Relaxed surfaces of Fe2O3 (R-3c)

Miller indices refer to the conventional cell with roughly a = 5.0 Å, c = 13.8 Å. A slab's termination, or an adsorbate's site, needn't be the most stable one. Unless it was free, the lattice is the bulk crystal's, which may come from another functional.

A (11-20) slab (20 Fe and 30 O atoms), relaxed in r2SCAN+U:
50
Lattice="5.4414 0 0 0.7581 7.3836 0 0 0 26.1999" pbc="T T F"
O 3.289 5.539 7.169
O 0.868 0.754 7.378
O 4.952 2.939 7.379
Fe 4.646 4.71 8.042
Fe 1.932 6.365 8.042
Fe 4.52 1.145 8.128
Fe 1.299 2.546 8.127
O 1.271 4.427 8.718
O 5.307 6.648 8.719
O 2.91 1.846 8.989
O 0.189 1.846 9.699
O 3.982 4.406 9.84
O 2.596 6.67 9.84
Fe 2.041 4.76 10.513
Fe 4.538 6.316 10.514
Fe 1.722 1.053 10.624
Fe 4.098 2.639 10.625
O 3.635 0.717 11.343
O 2.185 2.975 11.343
O 0.568 5.537 11.528
O 3.289 5.538 12.117
O 0.908 0.719 12.352
O 4.912 2.972 12.352
Fe 4.402 1.079 13.12
Fe 1.418 2.613 13.12
Fe 4.781 4.77 13.08
Fe 1.797 6.305 13.08
O 1.287 4.411 13.848
O 5.292 6.664 13.848
O 2.91 1.846 14.083
O 0.19 1.846 14.672
O 4.014 4.409 14.857
O 2.564 6.666 14.857
Fe 2.101 4.744 15.575
Fe 4.477 6.331 15.576
Fe 1.662 1.068 15.686
Fe 4.159 2.624 15.686
O 3.604 0.714 16.36
O 2.217 2.978 16.36
O 0.569 5.537 16.501
O 3.29 5.538 17.211
O 0.893 0.735 17.481
O 4.928 2.956 17.482
Fe 4.9 4.837 18.073
Fe 1.679 6.238 18.072
Fe 4.267 1.018 18.158
Fe 1.554 2.673 18.158
O 1.247 4.445 18.821
O 5.332 6.63 18.822
O 2.91 1.845 19.031
